Relaxed structures: I41/amd YSi2(001) on Pm-3m Ti3AlN(100)

1 cell of YSi2(001) on 1 of Ti3AlN(100), with [100] along [010]; the film is strained by +4.0% and +4.0% in the plane and −6.2% along its normal. The learned potential PET-MAD placed the film on the substrate, for up to three pairs of terminations. DFT then relaxed up to 6 Å on each side of the interface, with the rest of the substrate held and the rest of the film rigid, and the same atoms of each slab alone.

The interface (3 Al, 3 N, 8 Si, 9 Ti and 4 Y atoms), relaxed in r2SCAN+rVV10:
27
Lattice="4.1096 0 0 0 4.1096 0 0 0 38.4" pbc="T T F"
Ti 2.052 2.057 7.034
Al 0.002 0.002 7.099
N 2.056 2.055 9.042
Ti 2.056 0 9.055
Ti 4.109 2.054 9.052
Al 0.002 0.001 11.112
Ti 2.057 2.056 11.092
N 2.057 2.056 13.137
Ti 2.057 0.002 13.194
Ti 0.002 2.056 13.196
Al 0.001 0.002 15.225
Ti 2.056 2.056 15.23
N 2.055 2.057 17.317
Ti 2.055 0.002 17.389
Ti 0 2.057 17.391
Si 0.001 0.002 19.001
Y 2.054 2.057 20.05
Si 0.001 0.003 21.327
Si 2.057 0.002 22.332
Y 0.004 2.058 23.469
Si 2.056 0.003 24.607
Si 2.064 2.06 25.715
Y 0.005 0.005 26.832
Si 2.056 2.058 27.997
Si 0.002 2.06 29.164
Y 2.051 0.002 30.378
Si 4.103 2.055 31.437

The slab of Pm-3m Ti3AlN(100) alone (3 Al, 3 N and 9 Ti atoms), relaxed in r2SCAN+rVV10:
15
Lattice="4.1096 0 0 0 4.1096 0 0 0 24" pbc="T T F"
Ti 2.052 2.057 6.825
Al 0.002 0.002 6.889
Ti 2.056 0 8.845
N 2.056 2.055 8.832
Ti 4.109 2.054 8.843
Al 0.002 0.001 10.903
Ti 2.057 2.056 10.883
Ti 2.058 0.001 12.93
Ti 0.001 2.055 12.93
N 2.056 2.056 12.941
Ti 2.057 2.054 14.985
Al 0.002 4.109 15.01
Ti 0.003 2.054 16.867
Ti 2.057 4.108 16.868
N 2.058 2.053 17.188

The strained slab of I41/amd YSi2(001) alone (8 Si and 4 Y atoms), relaxed in r2SCAN+rVV10:
12
Lattice="4.1096 0 0 0 4.1096 0 0 0 25.6" pbc="T T F"
Si 4.108 0.002 6.533
Y 2.053 2.058 7.621
Si 0.001 0.004 8.787
Si 2.057 0.002 9.975
Y 0.003 2.058 11.147
Si 2.054 0.004 12.247
Si 2.063 2.062 13.354
Y 0.004 0.006 14.472
Si 2.054 2.059 15.637
Si 0 2.062 16.804
Y 2.05 0.003 18.018
Si 4.101 2.056 19.076

The interface (3 Al, 3 N, 8 Si, 9 Ti and 4 Y atoms), relaxed in r2SCAN+rVV10:
27
Lattice="4.1096 0 0 0 4.1096 0 0 0 38.4" pbc="T T F"
N 2.054 2.054 6.937
Ti 2.051 0 7.273
Ti 4.106 2.057 7.27
Al 4.108 0.002 9.129
Ti 2.052 2.058 9.137
Ti 2.054 0.001 11.186
N 2.051 2.055 11.188
Ti 4.105 2.052 11.185
Ti 2.053 2.053 13.237
Al 4.107 4.108 13.243
N 2.052 2.053 15.298
Ti 4.107 2.053 15.3
Ti 2.053 4.108 15.311
Ti 2.052 2.053 17.374
Al 4.107 4.108 17.355
Si 4.107 2.053 18.992
Y 2.051 4.108 20.166
Si 4.106 2.054 21.331
Si 2.051 2.054 22.368
Y 4.106 4.109 23.535
Si 2.047 2.054 24.648
Si 2.055 0.002 25.755
Y 4.106 2.056 26.873
Si 2.047 0 28.038
Si 4.102 0.002 29.204
Y 2.042 2.053 30.419
Si 4.094 4.106 31.477

The slab of Pm-3m Ti3AlN(100) alone (3 Al, 3 N and 9 Ti atoms), relaxed in r2SCAN+rVV10:
15
Lattice="4.1096 0 0 0 4.1096 0 0 0 24" pbc="T T F"
N 2.054 2.054 6.823
Ti 2.051 0 7.159
Ti 4.106 2.057 7.156
Al 4.108 0.002 9.015
Ti 2.052 2.058 9.023
Ti 2.054 0.001 11.072
N 2.051 2.055 11.074
Ti 4.105 2.052 11.071
Ti 2.052 2.053 13.127
Al 4.107 4.109 13.121
Ti 4.107 2.054 15.13
Ti 2.053 4.108 15.129
N 2.052 2.054 15.186
Al 4.108 4.108 17.149
Ti 2.053 2.054 17.185
